Relaxed structures from a DFT study of a Si dangling bond (backed by two Ge and one O) near the interface of HfO2/SiO2 on Si0.75Ge0.25(001) strained to Si

They can include metastable forms and reference structures, such as a clean host or a free molecule. Learned potentials proposed many of the starting structures, and made any amorphous part.

A reaction's end (Ge22H4Hf33O130Si100), relaxed in r2SCAN:
289
Lattice="10.8885 0 0 0 10.8885 0 1.0626 -0.3853 38.1647" pbc="T T T"
H 1.626 0.258 0.069
Si 1.416 1.723 0.111
O 2.881 2.456 0.106
O 8.344 8.094 0.171
Si 9.506 9.234 0.231
Si 3.991 3.677 0.257
Si 2.031 7.007 0.285
Si 7.183 6.992 0.437
Si 7.535 1.778 0.477
Si 9.176 3.551 0.501
Si 0.299 8.096 1.512
Si 8.531 0.011 1.64
Si 5.712 2.703 1.635
Si 3.069 5.404 1.618
Ge 5.552 8.226 1.686
Ge 0.107 2.681 1.787
Ge 8.313 5.363 1.751
Ge 3.438 10.438 1.837
Ge 1.598 4.128 3.014
Si 9.859 6.74 2.971
Si 1.608 9.426 3.012
Ge 7.081 9.56 3.015
Si 4.439 1.307 3.054
Si 4.36 6.714 3.099
Si 9.802 1.221 3.186
Si 6.956 4.032 3.153
Si 8.393 2.649 4.449
Ge 2.977 2.661 4.387
Si 0.243 5.434 4.447
Si 2.958 8.077 4.423
Ge 8.47 8.1 4.376
Si 5.734 -0.029 4.483
Si 5.687 5.41 4.525
Si 0.324 10.783 4.474
Si 1.634 1.301 5.83
Si 7.066 1.318 5.834
Si 4.308 4.04 5.808
Si 9.777 4.034 5.8
Si 1.602 6.759 5.804
Si 7.083 6.772 5.835
Si 4.337 9.465 5.798
Si 9.81 9.462 5.796
Ge 8.441 -0.061 7.186
Si 3.014 -0.028 7.186
Si 0.256 2.674 7.183
Ge 5.662 2.664 7.182
Ge 2.955 5.402 7.2
Si 8.449 5.414 7.188
Ge 0.229 8.083 7.201
Si 5.71 8.128 7.199
Si 4.337 1.309 8.609
Si 9.8 1.316 8.57
Si 1.587 4.037 8.583
Ge 7.044 4.07 8.571
Si 9.761 6.74 8.622
Si 4.364 6.756 8.575
Ge 1.617 9.505 8.569
Si 7.062 9.476 8.588
Si 11.095 -0.057 9.947
Si 2.993 2.727 9.932
Si 5.738 -0.028 9.954
Ge 8.403 2.646 9.975
Si 5.678 5.412 9.978
Si 11.136 5.39 9.972
Ge 3.009 8.117 9.981
Si 8.405 8.125 9.973
Si 1.602 1.337 11.172
Si 9.742 4.061 11.311
Si 1.601 6.752 11.348
Si 7.027 6.777 11.319
Si 4.416 9.511 11.31
Si 7.042 1.29 11.42
Si 4.351 4.056 11.385
Si 9.74 9.489 11.38
Ge 3.008 0.052 12.545
Ge 11.094 2.605 12.57
Ge 8.375 5.422 12.722
Si 3.015 5.481 12.725
Si 11.139 8.125 12.709
Si 8.376 -0.076 12.821
Si 5.702 2.677 12.792
Ge 5.719 8.142 12.77
Ge 1.596 4.024 13.905
Si 1.683 9.545 13.905
Si 4.329 1.283 14.115
Si 9.8 1.272 14.092
Si 9.781 6.799 14.106
Si 7.018 4.056 14.189
Si 4.266 6.87 14.204
Ge 7.065 9.476 14.369
Si 0.578 0.13 15.321
Si 2.672 2.458 15.255
Si 8.744 2.924 15.348
Si 10.956 5.163 15.26
Si 3.289 8.724 15.39
Si 5.091 10.367 15.437
Si 5.866 5.72 15.463
Si 8.281 7.79 15.641
O 1.604 1.327 15.765
O 9.856 4.051 15.827
O 7.097 6.7 15.911
H 0.842 5.771 16.363
O 3.08 3.276 16.596
O 8.2 2.156 16.686
O 11.212 10.2 16.725
H 5.341 -0.098 16.845
O 5.112 5.391 16.874
O 2.503 8.611 16.862
O 8.924 8.055 17.132
Si 1.297 9.325 17.707
O 6.497 3.554 18.034
Si 2.606 3.354 18.139
Si 7.869 2.703 18.173
O 10.04 5.881 18.162
O 1.082 3.95 18.256
Si 5.322 4.638 18.279
Si 9.802 7.471 18.374
O 11.24 8.211 18.405
O 9.238 3.443 18.676
O 2.693 1.874 18.756
O 3.841 4.193 18.806
Si 10.514 4.468 18.822
O 1.968 10.238 18.863
O 7.427 1.503 19.136
O 5.949 5.571 19.446
Si 2.063 0.738 19.698
O 9.009 7.72 19.795
O 0.559 1.265 20.046
O 6.651 10.073 20.146
Si 7.518 0.546 20.42
O 10.73 4.734 20.391
O 9.115 0.261 20.596
Si 6.373 5.195 20.966
O 2.916 0.564 21.053
Si 10.378 1.036 21.211
O 7.817 4.54 21.243
Si 9.189 7.994 21.386
Hf 5.979 8.808 21.48
O 5.267 4.166 21.595
O 6.365 6.67 21.663
O 10.352 8.967 21.741
O 7.065 1.212 21.812
O 3.233 5.766 21.82
Hf 9.703 4.47 21.99
O 4.122 8.242 22.024
O 10.016 2.423 22.052
O 9.316 6.588 22.246
O 7.846 8.573 22.208
O 2.834 3.149 22.323
Si 3.869 4.374 22.348
O 1.526 7.704 22.311
O 11.031 0.291 22.497
Si 2.993 7.196 22.523
O 5.373 10.289 22.74
Hf 3.129 1.046 22.958
O 11.273 4.826 23.303
Hf 0.674 9.246 23.282
Hf 7.565 6.651 23.486
O 2.565 9.962 23.455
Hf 6.559 0.862 23.699
O 4.888 1.976 23.74
O 1.568 1.829 23.895
O 3.818 4.611 24.006
O 6.448 5.026 23.971
Hf 10.413 1.554 24.113
O 8.839 4.879 24.108
O 8.387 2 24.161
O 3.328 7.222 24.199
O 5.859 7.636 24.18
Hf 1.823 3.843 24.332
Hf 4.417 9.209 24.286
O 11.44 7.847 24.819
Hf 10.407 6.053 24.885
O 8.706 7.476 24.936
O 10.606 10.616 24.888
Hf 5.015 5.944 25.131
O 6.191 10.166 25.059
O 3.69 0.362 25.209
Hf 7.48 3.625 25.163
O 10.973 3.089 25.411
O 1.356 5.499 25.622
O 6.56 1.692 25.706
Hf 4.52 2.224 25.875
O 2.693 3.03 26.058
O 5.565 4.035 26.08
Hf 2.131 7.337 26.166
O 3.689 8.793 26.186
O 6.667 6.305 26.468
O 3.736 6.043 26.659
O 8.57 9.796 26.676
O 9.762 6.023 26.755
Hf 6.788 -0.218 26.923
Hf 8.269 7.614 26.932
Hf 10.491 10.441 26.942
O 1.423 0.795 26.994
O 1.256 9.143 27.022
O 7.969 3.789 27.055
Hf 2.989 10.498 27.053
O 9.891 1.474 27.19
Hf 0.91 2.737 27.311
O 4.664 0.916 27.505
O 6.463 8.842 27.718
Hf 6.481 4.948 28.035
O 1.917 6.926 28.225
O 9.95 7.977 28.163
O 10.364 3.944 28.341
O 7.237 1.164 28.351
Hf 8.848 2.531 28.529
O 2.211 3.816 28.472
O 4.873 3.7 28.593
Hf 3.353 5.492 28.642
O 7.994 6.208 28.683
Hf 9.927 5.886 28.895
O 5.193 6.416 29.001
O 2.743 9.75 29.019
O 10.587 10.359 29.024
Hf 11.695 8.54 29.131
Hf 5.566 1.918 29.353
O 0.891 1.894 29.478
O 7.262 3.504 29.549
Hf 5.725 8.354 29.545
O 5.378 10.516 29.813
O 3.698 1.544 30.042
O 11.036 6.972 30.266
O 9.253 1.93 30.425
Hf 2.314 2.993 30.35
O 2.878 5.132 30.532
O 7.343 8.216 30.518
Hf 10.862 0.524 30.723
Hf 3.577 10.397 30.67
O 9.484 4.736 30.83
O 0.883 9.396 31.038
O 4.365 8.508 31.053
O 5.801 2.566 31.385
Hf 7.88 3.289 31.546
O 1.911 0.896 31.724
O 0.982 3.729 31.774
Si 10.512 4.566 32.054
Si 7.664 8.433 32.086
O 3.435 3.405 32.243
O 7.031 4.976 32.238
Hf 11.116 7.916 32.298
O 9.843 0.114 32.408
O 2.339 7.251 32.413
O 9.125 7.877 32.363
O 7.417 9.985 32.437
Hf 2.45 5.222 32.594
Si 4.784 2.641 32.662
O 7.759 1.727 32.752
O 11.179 5.851 32.758
O 6.449 7.633 32.907
O 3.148 9.876 32.862
Si 8.368 0.272 33.048
O 4.223 1.146 33.013
Si 2.701 0.523 33.122
O 9.62 3.674 33.126
O 4.667 5.985 33.081
Hf 3.996 7.989 33.124
Si 6.314 5.983 33.243
O 5.412 3.346 33.996
O 11.152 8.737 34.104
O 1.848 0.882 34.409
O 2.405 5.203 34.555
O 8.246 0.082 34.671
O 7.086 5.902 34.68
Si 9.869 3.514 34.783
O 11.432 3.05 34.995
O 3.353 7.621 34.978
Si 1.857 2.147 35.437
O 8.736 2.536 35.355
O 3.44 2.588 35.419
O 9.527 4.966 35.375
O 9.194 7.516 35.42
Si 5.074 2.784 35.508
Si 10.714 8.139 35.531
O 6.161 1.556 35.617
Si 8.399 6.118 35.624
Si 2.389 6.442 35.591
Si 7.777 1.252 35.68
O 11.759 6.948 35.863
O 5.369 3.69 36.834
O 10.817 9.188 36.8
O 1.593 1.657 36.935
O 2.803 5.84 37.048
O 7.82 6.015 37.139
O 8.128 0.804 37.182
H 10.701 3.612 37.335
O 4.07 7.837 37.989
Si 5.278 8.979 38.03

A reaction's end (Ge22H4Hf33O130Si100), relaxed in r2SCAN:
289
Lattice="10.8885 0 0 0 10.8885 0 1.0626 -0.3853 38.1647" pbc="T T T"
O 2.834 2.797 0.092
Si 4.038 3.891 0.215
O 8.157 8.238 0.211
Si 9.428 9.262 0.221
Si 1.621 1.73 0.339
Si 1.893 7.074 0.263
Si 7.16 6.965 0.395
Si 7.501 1.857 0.48
Si 9.149 3.617 0.478
Ge 5.245 8.041 1.298
Ge 2.906 10.873 1.428
Si 0.179 8.126 1.522
Si 8.59 0.148 1.617
Si 5.662 2.797 1.608
Si 3.066 5.571 1.609
Ge 0.088 2.797 1.738
Ge 8.29 5.413 1.745
H 6.171 9.294 1.892
Si 4.257 1.371 2.886
Si 1.524 9.556 2.909
Ge 1.561 4.256 2.98
Si 9.78 6.793 2.984
Si 6.9 4.109 3.133
Si 4.325 6.844 3.125
Ge 7.175 9.82 3.106
Si 9.803 1.369 3.192
Ge 2.926 2.754 4.329
Si 0.27 -0.031 4.444
Si 5.568 0.114 4.399
Si 8.337 2.749 4.434
Si 0.198 5.527 4.441
Ge 8.386 8.143 4.374
Si 2.882 8.239 4.351
Si 5.634 5.489 4.511
Si 1.581 1.391 5.789
Si 6.966 1.413 5.772
Si 4.238 4.123 5.777
Si 9.727 4.123 5.788
Si 7.002 6.844 5.843
Si 1.557 6.887 5.752
Si 4.264 9.567 5.767
Si 9.733 9.558 5.764
Ge 8.341 0.028 7.138
Si 2.955 0.073 7.163
Si 0.2 2.749 7.157
Ge 5.594 2.755 7.156
Ge 2.89 5.505 7.155
Si 8.399 5.5 7.176
Si 5.631 8.221 7.176
Ge 11.054 8.176 7.166
Si 9.724 1.393 8.527
Si 1.53 4.127 8.546
Ge 6.987 4.15 8.549
Ge 1.556 9.595 8.539
Si 4.281 1.394 8.591
Si 4.295 6.839 8.55
Si 9.711 6.828 8.602
Si 6.994 9.559 8.564
Si 5.676 0.05 9.938
Si 11.023 0.025 9.914
Si 2.934 2.816 9.903
Si 11.082 5.468 9.949
Si 8.346 8.207 9.948
Ge 8.345 2.722 9.952
Si 5.617 5.494 9.952
Ge 2.943 8.198 9.957
Si 1.539 1.418 11.136
Si 9.689 4.134 11.289
Si 1.546 6.825 11.33
Si 6.971 6.851 11.296
Si 4.358 9.58 11.292
Si 6.988 1.363 11.401
Si 4.295 4.133 11.362
Si 9.682 9.565 11.357
Ge 2.942 0.125 12.512
Ge 11.043 2.678 12.552
Ge 8.319 5.492 12.7
Si 2.961 5.551 12.709
Si 11.08 8.197 12.687
Si 8.322 -0.006 12.805
Si 5.646 2.749 12.767
Ge 5.667 8.209 12.757
Ge 1.55 4.088 13.895
Si 1.632 9.61 13.879
Si 4.273 1.345 14.081
Si 9.756 1.334 14.072
Si 9.73 6.863 14.086
Si 6.971 4.115 14.169
Si 4.223 6.923 14.194
Ge 7.021 9.54 14.36
Si 2.628 2.514 15.24
Si 10.904 5.225 15.243
Si 0.531 0.186 15.307
Si 8.697 2.979 15.331
Si 3.243 8.78 15.358
Si 5.038 10.431 15.409
Si 5.825 5.767 15.458
Si 8.239 7.844 15.637
O 1.555 1.386 15.749
O 9.802 4.114 15.808
O 7.046 6.764 15.893
H 0.785 5.836 16.348
O 3.059 3.309 16.587
O 8.163 2.198 16.665
O 11.173 10.252 16.712
H 5.272 -0.023 16.816
O 2.455 8.651 16.825
O 5.107 5.411 16.879
O 8.886 8.076 17.133
Si 1.259 9.367 17.685
Si 2.585 3.381 18.132
O 6.461 3.544 18.056
Si 7.849 2.714 18.169
O 1.059 3.973 18.236
O 10.024 5.908 18.169
Si 5.306 4.652 18.285
Si 9.775 7.497 18.371
O 11.205 8.253 18.386
O 9.217 3.465 18.657
O 2.678 1.902 18.753
O 3.817 4.223 18.802
Si 10.494 4.486 18.816
O 1.952 10.266 18.837
O 7.446 1.493 19.125
O 5.946 5.575 19.453
Si 2.06 0.754 19.69
O 8.993 7.734 19.801
O 0.558 1.272 20.055
O 6.661 10.063 20.144
Si 7.526 0.539 20.416
O 10.723 4.726 20.386
O 9.122 0.248 20.602
O 2.924 0.559 21.036
Si 6.387 5.18 20.966
Si 10.383 1.022 21.221
O 7.83 4.519 21.233
Si 9.192 7.982 21.395
Hf 5.997 8.79 21.476
O 5.283 4.146 21.592
O 6.386 6.651 21.673
O 10.366 8.94 21.75
O 7.068 1.204 21.807
O 3.249 5.742 21.822
Hf 9.713 4.451 21.995
O 4.147 8.214 22.04
O 10.026 2.405 22.065
O 9.318 6.569 22.244
O 7.854 8.565 22.224
O 2.854 3.125 22.325
Si 3.888 4.351 22.35
O 1.548 7.682 22.311
O 11.037 0.266 22.499
Si 3.012 7.17 22.53
O 5.386 10.265 22.739
Hf 3.149 1.016 22.948
O 11.292 4.798 23.306
Hf 0.692 9.218 23.288
O 2.584 9.939 23.45
Hf 7.58 6.623 23.5
Hf 6.578 0.833 23.698
O 4.901 1.941 23.748
O 1.59 1.795 23.892
O 3.839 4.586 24.007
O 6.47 4.991 23.977
Hf 10.434 1.521 24.123
O 8.859 4.847 24.111
O 8.408 1.963 24.167
O 3.345 7.192 24.205
O 5.878 7.599 24.204
Hf 1.846 3.81 24.332
Hf 4.436 9.178 24.291
O 11.462 7.81 24.822
Hf 10.429 6.014 24.896
O 10.638 10.582 24.896
O 8.731 7.434 24.951
Hf 5.039 5.904 25.144
O 6.222 10.127 25.052
O 3.718 0.313 25.221
Hf 7.501 3.588 25.173
O 11.001 3.054 25.418
O 1.38 5.46 25.626
O 6.581 1.651 25.707
Hf 4.542 2.175 25.886
O 2.718 2.99 26.055
O 5.586 3.99 26.087
Hf 2.156 7.296 26.17
O 3.717 8.75 26.193
O 6.702 6.246 26.482
O 3.759 6.003 26.666
O 8.604 9.746 26.684
O 9.791 5.971 26.77
Hf 6.819 -0.272 26.919
Hf 8.299 7.562 26.948
O 1.459 0.751 27.009
O 1.282 9.096 27.031
Hf 10.523 10.396 26.952
O 7.997 3.732 27.064
Hf 3.021 10.449 27.071
O 9.927 1.429 27.19
Hf 0.94 2.691 27.315
O 4.695 0.861 27.514
O 6.498 8.788 27.72
Hf 6.511 4.889 28.052
O 1.944 6.878 28.23
O 9.973 7.92 28.183
O 7.27 1.105 28.35
O 10.392 3.888 28.358
Hf 8.879 2.47 28.536
O 2.244 3.765 28.474
O 4.907 3.636 28.609
Hf 3.379 5.448 28.649
O 8.023 6.146 28.708
Hf 9.956 5.828 28.912
O 5.226 6.36 29.005
O 2.772 9.692 29.032
O 10.623 10.309 29.035
Hf 0.834 8.486 29.14
Hf 5.601 1.851 29.363
O 0.929 1.839 29.506
O 7.301 3.441 29.56
Hf 5.77 8.298 29.555
O 5.414 10.451 29.82
O 3.733 1.474 30.054
O 11.07 6.91 30.275
O 9.281 1.853 30.43
Hf 2.365 2.94 30.352
O 2.91 5.086 30.534
O 7.386 8.173 30.533
Hf 10.904 0.463 30.747
Hf 3.613 10.329 30.686
O 9.539 4.64 30.883
O 0.917 9.332 31.049
O 4.408 8.438 31.055
O 5.854 2.474 31.393
Hf 7.932 3.209 31.552
O 1.95 0.822 31.764
O 1.06 3.661 31.797
Si 10.579 4.473 32.099
Si 7.712 8.37 32.103
O 3.504 3.349 32.221
O 7.076 4.897 32.225
Hf 11.166 7.839 32.304
O 9.881 0.065 32.435
O 2.393 7.184 32.423
O 9.174 7.809 32.369
O 7.464 9.917 32.478
Hf 2.516 5.155 32.609
Si 4.833 2.569 32.667
O 7.801 1.671 32.784
O 11.232 5.781 32.772
O 6.5 7.554 32.916
O 3.213 9.803 32.866
O 4.264 1.085 33.037
Si 8.408 0.214 33.083
O 4.722 5.907 33.093
Hf 4.054 7.919 33.136
Si 2.751 0.442 33.153
O 9.76 3.538 33.186
Si 6.372 5.901 33.242
O 5.439 3.294 33.998
O 11.196 8.693 34.099
O 1.931 0.745 34.473
O 2.417 5.133 34.571
O 8.27 0.039 34.708
O 7.183 5.796 34.656
Si 9.985 3.395 34.85
O 3.406 7.529 34.977
O 11.505 2.845 35.203
O 8.785 2.486 35.402
O 9.659 4.887 35.363
O 9.251 7.435 35.395
O 3.489 2.513 35.48
Si 5.113 2.777 35.527
Si 10.749 8.1 35.523
Si 1.958 1.932 35.59
Si 8.501 6.014 35.591
Si 2.417 6.377 35.601
Si 7.805 1.216 35.711
O 6.199 1.554 35.667
O 11.806 6.932 35.882
O 5.44 3.786 36.771
O 10.781 9.154 36.79
O 1.859 1.258 37.058
O 2.798 5.78 37.075
O 7.935 5.901 37.107
O 8.14 0.774 37.221
H 10.696 3.689 37.327
O 3.682 8.031 37.878
Si 5.015 9.058 37.857

A reaction's end (Ge22H4Hf33O130Si100), relaxed in r2SCAN:
289
Lattice="10.8885 0 0 0 10.8885 0 1.0626 -0.3853 38.1647" pbc="T T T"
O 2.894 2.623 0.148
O 8.308 8.136 0.132
Si 4.027 3.808 0.246
Si 9.483 9.256 0.199
Si 1.54 1.715 0.302
Si 1.991 6.977 0.26
Si 7.163 7.016 0.416
Si 7.552 1.809 0.476
Si 9.17 3.599 0.482
Ge 2.648 10.62 1.163
Si 0.251 8.098 1.482
Ge 5.491 8.283 1.512
Si 8.533 0.047 1.634
Si 5.758 2.836 1.596
Si 3.073 5.474 1.642
Ge 8.309 5.419 1.719
Ge 0.08 2.764 1.776
H 3.647 0.734 2.103
Ge 7.002 9.593 2.914
Ge 1.564 4.214 3.006
Si 4.366 6.835 3.049
Si 9.811 6.79 2.967
Si 1.512 9.494 2.953
Si 4.515 1.568 3.123
Si 9.773 1.298 3.172
Si 6.962 4.131 3.157
Si 2.937 8.194 4.34
Ge 8.402 8.176 4.33
Si 5.692 0.017 4.417
Si 8.37 2.722 4.437
Ge 2.925 2.777 4.408
Si 0.214 5.516 4.441
Si 0.273 -0.043 4.45
Si 5.654 5.509 4.497
Si 1.587 6.869 5.749
Si 1.599 1.354 5.811
Si 7.019 1.381 5.787
Si 4.287 4.144 5.803
Si 9.753 4.104 5.789
Si 7.054 6.845 5.819
Si 4.291 9.548 5.765
Si 9.753 9.528 5.763
Si 2.982 0.041 7.173
Ge 8.39 0.007 7.157
Si 0.228 2.736 7.164
Ge 5.628 2.73 7.153
Ge 2.919 5.505 7.174
Si 8.419 5.483 7.17
Si 5.671 8.204 7.167
Ge 11.081 8.156 7.162
Si 9.76 1.38 8.543
Ge 7.015 4.131 8.549
Ge 1.579 9.569 8.546
Si 4.307 1.379 8.59
Si 1.56 4.113 8.551
Si 4.333 6.836 8.557
Si 9.737 6.808 8.597
Si 7.022 9.544 8.567
Si 5.703 0.036 9.939
Si 11.055 0.007 9.924
Si 2.961 2.8 9.907
Si 8.373 8.189 9.947
Ge 8.372 2.708 9.957
Si 5.645 5.477 9.953
Si 11.106 5.454 9.95
Ge 2.973 8.184 9.966
Si 1.568 1.403 11.144
Si 9.714 4.121 11.293
Si 1.571 6.809 11.332
Si 6.999 6.836 11.297
Si 4.384 9.572 11.297
Si 7.013 1.349 11.403
Si 4.321 4.119 11.365
Si 9.707 9.548 11.36
Ge 2.971 0.114 12.521
Ge 11.066 2.664 12.555
Si 2.984 5.536 12.711
Ge 8.344 5.479 12.704
Si 11.105 8.181 12.689
Si 8.345 -0.021 12.806
Si 5.671 2.735 12.771
Ge 5.691 8.195 12.756
Ge 1.571 4.075 13.897
Si 1.654 9.598 13.882
Si 4.298 1.335 14.092
Si 9.775 1.322 14.075
Si 9.753 6.851 14.091
Si 6.992 4.105 14.171
Si 4.243 6.914 14.193
Ge 7.041 9.526 14.359
Si 2.646 2.502 15.243
Si 10.925 5.212 15.248
Si 0.55 0.174 15.307
Si 8.716 2.967 15.335
Si 3.262 8.77 15.364
Si 5.061 10.418 15.415
Si 5.842 5.758 15.458
Si 8.257 7.834 15.636
O 1.575 1.371 15.75
O 9.824 4.099 15.813
O 7.066 6.751 15.896
H 0.806 5.82 16.354
O 3.066 3.302 16.591
O 8.176 2.19 16.669
O 11.187 10.239 16.71
H 5.301 -0.041 16.823
O 2.472 8.644 16.831
O 5.114 5.408 16.875
O 8.9 8.075 17.133
Si 1.272 9.357 17.687
O 6.468 3.544 18.048
Si 2.59 3.377 18.136
Si 7.854 2.711 18.168
O 1.064 3.969 18.243
O 10.031 5.903 18.167
Si 5.311 4.649 18.281
Si 9.785 7.492 18.372
O 11.218 8.244 18.389
O 9.22 3.462 18.661
O 2.68 1.899 18.758
O 3.823 4.219 18.802
Si 10.498 4.483 18.818
O 1.958 10.262 18.84
O 7.442 1.495 19.127
O 5.948 5.572 19.451
Si 2.059 0.75 19.692
O 8.999 7.731 19.798
O 11.443 1.267 20.052
O 6.653 10.066 20.144
Si 7.52 0.54 20.417
O 10.721 4.728 20.389
O 9.115 0.249 20.602
O 2.918 0.559 21.042
Si 6.378 5.181 20.967
Si 10.379 1.024 21.218
O 7.821 4.522 21.239
Si 9.186 7.983 21.394
Hf 5.986 8.793 21.476
O 5.271 4.15 21.592
O 6.373 6.653 21.671
O 7.061 1.205 21.808
O 3.237 5.747 21.821
O 10.355 8.947 21.752
Hf 9.705 4.454 21.994
O 4.135 8.219 22.038
O 10.018 2.408 22.061
O 9.311 6.571 22.244
O 7.845 8.564 22.218
O 2.841 3.129 22.325
Si 3.875 4.355 22.349
O 1.536 7.687 22.311
O 11.033 0.271 22.499
Si 3 7.174 22.529
O 5.379 10.268 22.739
Hf 3.136 1.022 22.953
O 11.28 4.803 23.308
Hf 0.681 9.223 23.288
Hf 7.568 6.627 23.496
O 2.573 9.943 23.452
Hf 6.566 0.839 23.699
O 4.89 1.947 23.747
O 1.577 1.803 23.895
O 3.826 4.59 24.007
O 6.457 4.997 23.978
Hf 10.421 1.527 24.12
O 8.846 4.852 24.111
O 8.395 1.97 24.166
O 3.333 7.197 24.204
O 5.866 7.605 24.2
Hf 1.833 3.817 24.334
Hf 4.425 9.183 24.29
O 11.448 7.815 24.821
Hf 10.414 6.02 24.896
O 10.62 10.589 24.894
O 8.715 7.441 24.95
Hf 5.025 5.911 25.142
O 6.205 10.135 25.055
O 3.702 0.324 25.22
Hf 7.488 3.594 25.173
O 10.984 3.06 25.418
O 1.365 5.467 25.628
O 6.568 1.659 25.708
Hf 4.528 2.184 25.886
O 2.703 2.997 26.058
O 5.572 3.999 26.087
Hf 2.141 7.304 26.169
O 3.701 8.759 26.191
O 6.683 6.257 26.482
O 3.744 6.009 26.664
O 8.585 9.754 26.684
O 9.772 5.978 26.768
Hf 6.801 -0.262 26.922
Hf 8.28 7.572 26.946
Hf 10.504 10.404 26.949
O 1.439 0.759 27.006
O 1.265 9.104 27.028
O 7.979 3.742 27.066
Hf 3.004 10.458 27.067
O 9.906 1.437 27.193
Hf 0.92 2.698 27.315
O 4.677 0.87 27.514
O 6.477 8.8 27.724
Hf 6.492 4.899 28.05
O 1.928 6.886 28.227
O 9.956 7.929 28.178
O 7.25 1.115 28.355
O 10.374 3.897 28.358
Hf 8.859 2.48 28.539
O 2.224 3.771 28.474
O 4.887 3.646 28.606
Hf 3.361 5.452 28.645
O 8.004 6.157 28.705
Hf 9.937 5.838 28.909
O 5.204 6.369 29.007
O 2.758 9.7 29.028
O 10.602 10.316 29.032
Hf 0.818 8.494 29.135
Hf 5.58 1.861 29.366
O 0.906 1.848 29.5
O 7.278 3.452 29.563
Hf 5.741 8.309 29.556
O 5.389 10.465 29.824
O 3.71 1.487 30.055
O 11.052 6.92 30.27
O 9.262 1.867 30.433
Hf 2.337 2.949 30.354
O 2.886 5.093 30.531
O 7.358 8.181 30.532
Hf 10.88 0.473 30.741
Hf 3.587 10.339 30.686
O 9.51 4.658 30.878
O 0.902 9.344 31.043
O 4.384 8.453 31.064
O 5.827 2.491 31.399
Hf 7.905 3.228 31.556
O 1.926 0.836 31.756
O 1.025 3.672 31.796
Si 10.549 4.493 32.096
Si 7.686 8.384 32.101
O 3.474 3.361 32.226
O 7.048 4.91 32.238
Hf 11.14 7.854 32.298
O 9.861 0.071 32.43
O 2.368 7.198 32.421
O 9.149 7.824 32.361
O 7.44 9.932 32.471
Hf 2.487 5.169 32.602
Si 4.805 2.584 32.672
O 7.784 1.684 32.781
O 11.208 5.798 32.768
O 6.476 7.571 32.918
O 3.181 9.818 32.874
O 4.235 1.099 33.041
Si 8.388 0.226 33.077
Si 2.721 0.459 33.149
O 4.694 5.925 33.097
Hf 4.021 7.932 33.147
O 9.712 3.581 33.19
Si 6.344 5.921 33.25
O 5.407 3.301 34.01
O 11.176 8.699 34.092
O 1.887 0.78 34.457
O 2.388 5.131 34.561
O 8.254 0.048 34.702
O 7.142 5.822 34.671
Si 9.933 3.432 34.853
O 3.364 7.532 34.986
O 11.463 2.89 35.176
O 8.749 2.499 35.398
O 9.597 4.907 35.402
O 9.221 7.462 35.397
O 3.455 2.524 35.489
Si 5.083 2.765 35.533
Si 10.728 8.11 35.518
Si 1.909 1.976 35.561
Si 8.45 6.053 35.621
Si 2.38 6.368 35.599
Si 7.781 1.22 35.707
O 6.17 1.542 35.658
O 11.769 6.925 35.872
O 5.399 3.739 36.807
O 10.817 9.184 36.767
O 1.78 1.321 37.034
O 2.746 5.744 37.063
O 7.857 5.968 37.129
O 8.121 0.78 37.216
H 10.741 3.65 37.332
O 4.028 7.762 37.88
Si 5.219 8.952 37.864
